Relaxed structures from a DFT study of the Ir vacancy at the 1/2⟨110⟩ 60° dislocation in Ir (Fm-3m)

They can include metastable forms and reference structures, such as a clean host or a free molecule. Learned potentials proposed many of the starting structures, and made any amorphous part.

The defect in the dipole's cell (Ir629), relaxed in PBEsol with the first 423 atoms held:
629
Lattice="41.2196 0 -0.6772 1.2199 26.5685 0.7014 0 0 8.1259" pbc="T T T"
Ir 29.19 1.041 -0.292
Ir 24.336 1.26 -0.314
Ir 35.643 3.057 -0.193
Ir 30.854 3.17 -0.224
Ir 26.027 3.374 -0.24
Ir 32.51 5.323 -0.163
Ir 27.737 5.492 -0.171
Ir 22.82 5.698 -0.175
Ir 40.429 3.069 -0.131
Ir 37.247 5.254 -0.142
Ir 34.148 7.5 -0.118
Ir 38.822 7.468 -0.115
Ir 29.502 7.641 -0.119
Ir 24.94 7.872 -0.109
Ir 20.484 8.04 -0.073
Ir 26.536 10.019 -0.053
Ir 16.011 7.983 0.024
Ir 21.998 10.23 -0.01
Ir 28.119 12.183 -0.007
Ir 23.564 12.403 0.025
Ir 17.475 10.246 0.074
Ir 19.005 12.484 0.07
Ir 25.146 14.57 0.064
Ir 15.953 14.682 0.139
Ir 20.551 14.695 0.09
Ir 22.118 16.889 0.12
Ir 12.946 10.178 0.213
Ir 14.444 12.432 0.158
Ir 11.351 14.57 0.23
Ir 23.715 19.074 0.159
Ir 25.382 21.24 0.206
Ir 11.497 7.925 0.259
Ir 9.859 12.287 0.304
Ir 27.056 23.379 0.269
Ir 28.732 25.497 0.338
Ir 23.893 25.694 0.313
Ir 8.376 9.992 0.387
Ir 5.27 12.09 0.448
Ir 6.76 14.384 0.36
Ir 2.274 7.549 0.544
Ir 6.922 7.704 0.468
Ir 3.773 9.811 0.503
Ir 2.463 0.949 0.604
Ir 3.997 3.19 0.607
Ir 0.762 5.301 0.563
Ir 5.506 5.436 0.586
Ir 7.292 1.122 0.678
Ir 8.803 3.365 0.669
Ir 10.305 5.602 0.677
Ir 12.145 1.304 0.775
Ir 17.028 1.386 0.948
Ir 13.699 3.519 0.879
Ir 21.9 1.357 1.022
Ir 18.641 3.585 1.041
Ir 26.766 1.15 1.052
Ir 33.252 3.097 1.143
Ir 28.447 3.265 1.122
Ir 23.597 3.489 1.104
Ir 15.245 5.711 1.092
Ir 38.034 3.048 1.187
Ir 34.88 5.274 1.2
Ir 39.614 5.263 1.228
Ir 30.131 5.398 1.186
Ir 25.317 5.599 1.183
Ir 20.22 5.746 1.175
Ir 36.484 7.469 1.239
Ir 41.159 7.496 1.235
Ir 31.819 7.558 1.235
Ir 27.206 7.746 1.238
Ir 18.258 8.008 1.315
Ir 22.705 7.995 1.259
Ir 28.818 9.905 1.289
Ir 24.265 10.141 1.319
Ir 19.733 10.259 1.379
Ir 25.842 12.299 1.363
Ir 21.284 12.469 1.398
Ir 22.851 14.649 1.43
Ir 6.988 25.452 1.382
Ir 13.752 7.978 1.495
Ir 15.216 10.219 1.49
Ir 16.726 12.467 1.462
Ir 13.652 14.636 1.533
Ir 18.251 14.704 1.465
Ir 24.428 16.827 1.468
Ir 15.171 16.891 1.512
Ir 19.802 16.921 1.481
Ir 12.038 19.034 1.535
Ir 26.037 19 1.513
Ir 16.707 19.131 1.51
Ir 21.382 19.122 1.511
Ir 8.789 21.141 1.481
Ir 13.537 21.285 1.504
Ir 18.272 21.353 1.531
Ir 10.291 23.387 1.456
Ir 15.081 23.522 1.514
Ir 11.82 25.629 1.454
Ir 12.154 12.372 1.579
Ir 9.054 14.484 1.645
Ir 10.546 16.768 1.584
Ir 7.398 18.868 1.626
Ir 23.007 21.306 1.554
Ir 24.653 23.467 1.613
Ir 19.867 23.557 1.579
Ir 16.652 25.742 1.564
Ir 21.483 25.749 1.647
Ir 9.222 7.81 1.74
Ir 10.664 10.097 1.656
Ir 7.565 12.187 1.735
Ir 26.309 25.604 1.682
Ir 6.079 9.893 1.807
Ir 1.602 3.119 1.934
Ir 3.131 5.362 1.928
Ir 4.603 7.618 1.871
Ir 4.875 1.031 1.997
Ir 6.399 3.274 1.99
Ir 7.892 5.521 1.958
Ir 9.719 1.218 2.072
Ir 11.224 3.461 2.081
Ir 14.583 1.353 2.225
Ir 19.468 1.397 2.347
Ir 16.165 3.555 2.34
Ir 12.782 5.647 2.277
Ir 29.19 1.041 2.416
Ir 24.336 1.26 2.395
Ir 21.138 3.581 2.435
Ir 35.643 3.057 2.515
Ir 30.854 3.17 2.485
Ir 26.027 3.374 2.469
Ir 32.51 5.323 2.546
Ir 27.737 5.492 2.538
Ir 17.706 5.741 2.507
Ir 22.82 5.698 2.534
Ir 40.429 3.069 2.577
Ir 37.247 5.254 2.567
Ir 34.148 7.5 2.59
Ir 38.822 7.468 2.594
Ir 29.502 7.641 2.589
Ir 24.94 7.872 2.6
Ir 20.484 8.04 2.636
Ir 16.011 7.983 2.732
Ir 26.536 10.019 2.656
Ir 21.998 10.23 2.698
Ir 28.119 12.183 2.702
Ir 23.564 12.403 2.733
Ir 4.559 25.355 2.693
Ir 17.475 10.246 2.783
Ir 19.005 12.484 2.778
Ir 25.146 14.57 2.772
Ir 15.953 14.682 2.848
Ir 20.551 14.695 2.799
Ir 17.486 16.921 2.847
Ir 22.118 16.889 2.828
Ir 11.166 21.22 2.848
Ir 7.888 23.301 2.78
Ir 12.688 23.464 2.837
Ir 9.407 25.544 2.772
Ir 12.946 10.178 2.922
Ir 14.444 12.432 2.867
Ir 11.351 14.57 2.938
Ir 12.857 16.839 2.896
Ir 9.711 18.96 2.923
Ir 14.371 19.093 2.871
Ir 19.045 19.142 2.863
Ir 23.715 19.074 2.867
Ir 25.382 21.24 2.915
Ir 15.905 21.333 2.87
Ir 20.639 21.343 2.898
Ir 17.475 23.554 2.904
Ir 14.233 25.7 2.857
Ir 11.497 7.925 2.968
Ir 9.859 12.287 3.013
Ir 8.244 16.68 2.993
Ir 27.056 23.379 2.977
Ir 22.258 23.529 2.953
Ir 28.732 25.497 3.046
Ir 23.893 25.694 3.022
Ir 19.07 25.762 2.969
Ir 8.376 9.992 3.096
Ir 6.76 14.384 3.069
Ir 6.922 7.704 3.177
Ir 3.773 9.811 3.212
Ir 5.27 12.09 3.156
Ir 2.463 0.949 3.312
Ir 3.997 3.19 3.316
Ir 0.762 5.301 3.272
Ir 5.506 5.436 3.295
Ir 2.274 7.549 3.253
Ir 7.292 1.122 3.386
Ir 8.803 3.365 3.377
Ir 10.305 5.602 3.386
Ir 12.145 1.304 3.484
Ir 13.699 3.519 3.587
Ir 17.028 1.386 3.657
Ir 21.9 1.357 3.731
Ir 18.641 3.585 3.749
Ir 26.766 1.15 3.761
Ir 28.447 3.265 3.831
Ir 23.597 3.489 3.813
Ir 15.245 5.711 3.801
Ir 38.034 3.048 3.895
Ir 33.252 3.097 3.852
Ir 34.88 5.274 3.908
Ir 39.614 5.263 3.937
Ir 30.131 5.398 3.894
Ir 25.317 5.599 3.892
Ir 20.22 5.746 3.883
Ir 36.484 7.469 3.947
Ir 41.159 7.496 3.944
Ir 31.819 7.558 3.943
Ir 27.206 7.746 3.947
Ir 18.258 8.008 4.023
Ir 22.705 7.995 3.968
Ir 28.818 9.905 3.998
Ir 24.265 10.141 4.028
Ir 19.733 10.259 4.088
Ir 25.842 12.299 4.071
Ir 21.284 12.469 4.106
Ir 22.851 14.649 4.139
Ir 6.988 25.452 4.091
Ir 13.752 7.978 4.203
Ir 15.216 10.219 4.199
Ir 16.726 12.467 4.17
Ir 13.652 14.636 4.241
Ir 18.251 14.704 4.174
Ir 24.428 16.827 4.177
Ir 15.171 16.891 4.221
Ir 19.802 16.921 4.19
Ir 12.038 19.034 4.244
Ir 26.037 19 4.222
Ir 16.707 19.132 4.218
Ir 21.382 19.122 4.219
Ir 8.789 21.141 4.19
Ir 13.537 21.285 4.213
Ir 18.272 21.353 4.239
Ir 10.291 23.387 4.164
Ir 15.081 23.522 4.222
Ir 11.82 25.629 4.163
Ir 12.154 12.372 4.288
Ir 10.546 16.768 4.292
Ir 7.398 18.868 4.335
Ir 23.007 21.306 4.263
Ir 24.653 23.467 4.322
Ir 19.867 23.557 4.287
Ir 16.652 25.742 4.273
Ir 9.222 7.81 4.449
Ir 10.664 10.097 4.365
Ir 7.565 12.187 4.444
Ir 9.054 14.484 4.353
Ir 26.309 25.604 4.39
Ir 21.483 25.749 4.355
Ir 6.079 9.893 4.516
Ir 1.602 3.119 4.642
Ir 3.131 5.362 4.637
Ir 4.603 7.618 4.579
Ir 4.875 1.031 4.705
Ir 6.399 3.274 4.699
Ir 7.892 5.521 4.667
Ir 9.719 1.218 4.78
Ir 11.224 3.461 4.79
Ir 14.583 1.353 4.933
Ir 16.165 3.555 5.048
Ir 12.782 5.647 4.985
Ir 29.19 1.041 5.125
Ir 24.336 1.26 5.103
Ir 19.468 1.397 5.056
Ir 21.138 3.581 5.144
Ir 35.643 3.057 5.224
Ir 30.854 3.17 5.194
Ir 26.027 3.374 5.178
Ir 27.737 5.492 5.246
Ir 17.706 5.741 5.216
Ir 22.82 5.698 5.243
Ir 40.429 3.069 5.286
Ir 32.51 5.323 5.254
Ir 37.247 5.254 5.275
Ir 34.148 7.5 5.299
Ir 38.822 7.468 5.302
Ir 29.502 7.641 5.298
Ir 24.94 7.872 5.308
Ir 20.484 8.04 5.344
Ir 16.011 7.983 5.441
Ir 26.536 10.019 5.365
Ir 21.998 10.23 5.407
Ir 28.119 12.183 5.411
Ir 23.564 12.403 5.442
Ir 4.559 25.355 5.402
Ir 17.475 10.246 5.492
Ir 19.005 12.484 5.487
Ir 25.146 14.57 5.481
Ir 20.551 14.695 5.508
Ir 22.118 16.889 5.537
Ir 7.888 23.301 5.489
Ir 12.688 23.464 5.546
Ir 9.407 25.544 5.481
Ir 12.946 10.178 5.63
Ir 14.444 12.432 5.576
Ir 11.351 14.57 5.647
Ir 15.953 14.682 5.556
Ir 12.857 16.839 5.605
Ir 17.486 16.921 5.556
Ir 9.711 18.96 5.631
Ir 14.371 19.093 5.58
Ir 19.045 19.142 5.572
Ir 23.715 19.074 5.576
Ir 11.166 21.22 5.557
Ir 25.382 21.24 5.623
Ir 15.905 21.333 5.579
Ir 20.639 21.343 5.607
Ir 17.475 23.554 5.613
Ir 14.233 25.7 5.565
Ir 11.497 7.925 5.676
Ir 9.859 12.287 5.722
Ir 8.244 16.68 5.702
Ir 27.056 23.379 5.686
Ir 22.258 23.529 5.662
Ir 23.893 25.694 5.73
Ir 19.07 25.762 5.678
Ir 8.376 9.992 5.804
Ir 6.76 14.384 5.778
Ir 28.732 25.497 5.755
Ir 6.922 7.704 5.885
Ir 3.773 9.811 5.921
Ir 5.27 12.09 5.865
Ir 2.463 0.949 6.021
Ir 3.997 3.19 6.024
Ir 0.762 5.301 5.981
Ir 5.506 5.436 6.003
Ir 2.274 7.549 5.961
Ir 7.292 1.122 6.095
Ir 8.803 3.365 6.086
Ir 10.305 5.602 6.094
Ir 12.145 1.304 6.192
Ir 13.699 3.519 6.296
Ir 17.028 1.386 6.366
Ir 21.9 1.357 6.439
Ir 26.766 1.15 6.47
Ir 28.447 3.265 6.539
Ir 23.597 3.489 6.521
Ir 18.641 3.585 6.458
Ir 15.245 5.711 6.509
Ir 38.034 3.048 6.604
Ir 33.252 3.097 6.561
Ir 34.88 5.274 6.617
Ir 39.614 5.263 6.645
Ir 30.131 5.398 6.603
Ir 25.317 5.599 6.6
Ir 20.22 5.746 6.592
Ir 36.484 7.469 6.656
Ir 41.159 7.496 6.652
Ir 31.819 7.558 6.652
Ir 27.206 7.746 6.655
Ir 18.258 8.008 6.732
Ir 22.705 7.995 6.677
Ir 28.818 9.905 6.707
Ir 24.265 10.141 6.737
Ir 19.733 10.259 6.796
Ir 25.842 12.299 6.78
Ir 21.284 12.469 6.815
Ir 22.851 14.649 6.848
Ir 6.988 25.452 6.799
Ir 13.752 7.978 6.912
Ir 15.216 10.219 6.908
Ir 16.726 12.467 6.879
Ir 18.251 14.704 6.882
Ir 24.428 16.827 6.886
Ir 15.171 16.891 6.929
Ir 19.802 16.921 6.899
Ir 26.037 19 6.931
Ir 16.707 19.132 6.927
Ir 21.382 19.122 6.928
Ir 8.789 21.141 6.899
Ir 13.537 21.285 6.922
Ir 18.272 21.353 6.948
Ir 10.291 23.387 6.873
Ir 15.081 23.522 6.931
Ir 11.82 25.629 6.871
Ir 12.154 12.372 6.997
Ir 13.652 14.636 6.95
Ir 10.546 16.768 7.001
Ir 7.398 18.868 7.043
Ir 12.038 19.034 6.952
Ir 23.007 21.306 6.971
Ir 24.653 23.467 7.03
Ir 19.867 23.557 6.996
Ir 16.652 25.742 6.982
Ir 10.664 10.097 7.074
Ir 9.054 14.484 7.062
Ir 26.309 25.604 7.099
Ir 21.483 25.749 7.064
Ir 9.222 7.81 7.158
Ir 6.079 9.893 7.224
Ir 7.565 12.187 7.153
Ir 3.131 5.362 7.346
Ir 4.603 7.618 7.288
Ir 4.875 1.031 7.414
Ir 1.602 3.119 7.351
Ir 6.399 3.274 7.407
Ir 7.892 5.521 7.376
Ir 9.719 1.218 7.489
Ir 11.224 3.461 7.498
Ir 14.583 1.353 7.642
Ir 12.782 5.647 7.694
Ir 19.468 1.397 7.765
Ir 16.165 3.555 7.757
Ir 21.138 3.581 7.852
Ir 17.706 5.741 7.925
Ir 4.559 25.355 8.11
Ir 7.888 23.301 8.198
Ir 9.407 25.544 8.19
Ir 12.857 16.839 8.313
Ir 17.486 16.921 8.265
Ir 9.711 18.96 8.34
Ir 14.371 19.093 8.289
Ir 19.045 19.142 8.28
Ir 11.166 21.22 8.266
Ir 15.905 21.333 8.287
Ir 20.639 21.343 8.316
Ir 12.688 23.464 8.254
Ir 17.475 23.554 8.321
Ir 14.233 25.7 8.274
Ir 8.244 16.68 8.411
Ir 22.258 23.529 8.371
Ir 19.07 25.762 8.387
Ir 34.022 0.87 -0.259
Ir 38.843 0.849 -0.191
Ir 35.734 9.691 -0.086
Ir 40.367 9.699 -0.112
Ir 31.114 9.813 -0.073
Ir 37.292 11.901 -0.065
Ir 38.823 14.131 -0.057
Ir 40.314 16.396 -0.078
Ir 41.779 18.628 -0.064
Ir 32.697 11.997 -0.032
Ir 34.273 14.159 0.002
Ir 29.716 14.361 0.038
Ir 35.85 16.334 0.029
Ir 31.31 16.525 0.083
Ir 26.734 16.743 0.108
Ir 32.92 18.669 0.138
Ir 28.355 18.905 0.157
Ir 35.217 20.849 0.228
Ir 30.174 21.052 0.212
Ir 40.21 20.859 0.265
Ir 36.822 22.98 0.342
Ir 31.898 23.164 0.285
Ir 3.658 16.48 0.441
Ir 38.448 25.203 0.428
Ir 33.594 25.282 0.367
Ir 2.17 14.213 0.513
Ir 41.769 23.058 0.465
Ir 0.67 11.954 0.55
Ir 36.429 0.842 1.121
Ir 31.609 0.943 1.075
Ir 41.1 14.164 1.249
Ir 33.419 9.739 1.275
Ir 38.051 9.68 1.259
Ir 34.99 11.919 1.309
Ir 39.591 11.908 1.261
Ir 30.403 12.078 1.334
Ir 36.55 14.114 1.331
Ir 38.062 16.377 1.312
Ir 39.447 18.618 1.342
Ir 2.128 25.273 1.277
Ir 31.994 14.25 1.375
Ir 27.435 14.47 1.406
Ir 33.581 16.416 1.411
Ir 35.189 18.557 1.439
Ir 3.978 20.983 1.362
Ir 5.481 23.21 1.393
Ir 29.027 16.639 1.453
Ir 30.647 18.793 1.504
Ir 37.757 20.814 1.574
Ir 32.617 20.945 1.568
Ir 27.768 21.151 1.564
Ir 29.471 23.275 1.631
Ir 5.946 16.58 1.709
Ir 34.337 23.048 1.658
Ir 39.298 23.026 1.733
Ir 31.158 25.389 1.704
Ir 4.465 14.29 1.792
Ir 2.824 18.655 1.844
Ir 36.024 25.209 1.751
Ir 40.897 25.229 1.842
Ir 0.044 0.881 1.905
Ir 1.461 9.748 1.894
Ir 2.971 12.013 1.859
Ir 1.373 16.413 1.879
Ir 1.477 20.937 2.43
Ir 38.844 0.849 2.518
Ir 34.022 0.867 2.451
Ir 35.734 9.692 2.623
Ir 40.366 9.704 2.599
Ir 31.114 9.812 2.636
Ir 37.291 11.892 2.643
Ir 38.824 14.135 2.644
Ir 40.323 16.389 2.627
Ir 41.766 18.624 2.613
Ir 32.693 11.987 2.678
Ir 34.27 14.159 2.71
Ir 29.716 14.358 2.746
Ir 35.839 16.351 2.729
Ir 3.046 23.113 2.676
Ir 31.307 16.52 2.79
Ir 26.736 16.744 2.818
Ir 37.316 18.564 2.819
Ir 32.919 18.655 2.817
Ir 6.394 21.055 2.814
Ir 28.365 18.906 2.868
Ir 35.18 20.857 2.93
Ir 30.167 21.05 2.921
Ir 40.217 20.876 2.972
Ir 31.895 23.162 2.995
Ir 3.656 16.481 3.149
Ir 5.094 18.757 3.074
Ir 36.817 22.99 3.052
Ir 38.454 25.203 3.135
Ir 33.591 25.283 3.076
Ir 2.169 14.216 3.22
Ir 41.769 23.065 3.173
Ir 0.67 11.956 3.259
Ir 36.429 0.841 3.83
Ir 31.609 0.941 3.785
Ir 33.419 9.738 3.984
Ir 38.052 9.68 3.967
Ir 34.992 11.924 4.017
Ir 39.585 11.932 3.969
Ir 30.402 12.077 4.043
Ir 36.551 14.114 4.041
Ir 41.102 14.168 3.958
Ir 38.091 16.341 4.043
Ir 2.127 25.273 3.985
Ir 31.993 14.247 4.085
Ir 27.436 14.472 4.115
Ir 33.572 16.41 4.126
Ir 39.553 18.614 4.091
Ir 3.963 20.979 4.069
Ir 5.476 23.208 4.102
Ir 29.031 16.643 4.162
Ir 35.106 18.563 4.188
Ir 30.691 18.799 4.217
Ir 37.761 20.838 4.314
Ir 32.629 20.939 4.274
Ir 27.769 21.151 4.274
Ir 29.469 23.275 4.34
Ir 5.944 16.581 4.417
Ir 39.308 23.029 4.447
Ir 34.332 23.05 4.366
Ir 31.156 25.389 4.412
Ir 4.465 14.29 4.5
Ir 36.027 25.201 4.462
Ir 0.046 0.882 4.615
Ir 1.461 9.75 4.603
Ir 2.971 12.013 4.567
Ir 1.374 16.414 4.586
Ir 2.792 18.658 4.559
Ir 40.902 25.234 4.554
Ir 1.463 20.938 5.137
Ir 38.845 0.849 5.227
Ir 34.021 0.869 5.159
Ir 35.734 9.692 5.332
Ir 40.366 9.704 5.304
Ir 31.114 9.812 5.345
Ir 40.333 16.386 5.341
Ir 37.292 11.893 5.352
Ir 32.693 11.986 5.384
Ir 38.826 14.127 5.361
Ir 34.27 14.158 5.421
Ir 41.781 18.632 5.376
Ir 3.042 23.11 5.386
Ir 29.716 14.36 5.455
Ir 35.837 16.351 5.458
Ir 31.308 16.524 5.503
Ir 26.735 16.744 5.525
Ir 37.333 18.528 5.468
Ir 6.393 21.055 5.52
Ir 32.929 18.669 5.596
Ir 28.363 18.905 5.572
Ir 35.17 20.861 5.638
Ir 30.174 21.051 5.628
Ir 40.197 20.864 5.682
Ir 31.897 23.164 5.702
Ir 5.09 18.76 5.778
Ir 36.829 22.984 5.764
Ir 38.452 25.2 5.845
Ir 33.593 25.281 5.783
Ir 2.168 14.215 5.929
Ir 3.655 16.482 5.855
Ir 41.755 23.059 5.882
Ir 0.669 11.956 5.967
Ir 36.43 0.842 6.538
Ir 31.609 0.943 6.494
Ir 33.419 9.739 6.694
Ir 38.051 9.681 6.676
Ir 34.992 11.921 6.724
Ir 39.591 11.91 6.681
Ir 36.55 14.115 6.749
Ir 41.101 14.163 6.671
Ir 2.123 25.27 6.694
Ir 30.404 12.081 6.753
Ir 31.995 14.253 6.793
Ir 27.435 14.47 6.823
Ir 33.584 16.42 6.839
Ir 38.076 16.368 6.768
Ir 3.978 20.983 6.781
Ir 5.481 23.21 6.81
Ir 29.027 16.639 6.87
Ir 35.229 18.574 6.946
Ir 39.464 18.639 6.868
Ir 30.646 18.792 6.924
Ir 32.619 20.947 6.986
Ir 27.769 21.151 6.981
Ir 29.469 23.275 7.048
Ir 5.944 16.581 7.124
Ir 37.657 20.748 7.051
Ir 34.339 23.051 7.078
Ir 31.158 25.388 7.12
Ir 4.464 14.29 7.208
Ir 39.271 23.005 7.153
Ir 36.025 25.21 7.169
Ir 0.039 0.877 7.323
Ir 1.46 9.748 7.311
Ir 2.971 12.013 7.274
Ir 1.376 16.412 7.299
Ir 2.826 18.655 7.266
Ir 40.884 25.219 7.262
Ir 1.465 20.934 7.841
Ir 3.043 23.11 8.094
Ir 6.396 21.055 8.229
Ir 5.098 18.758 8.491
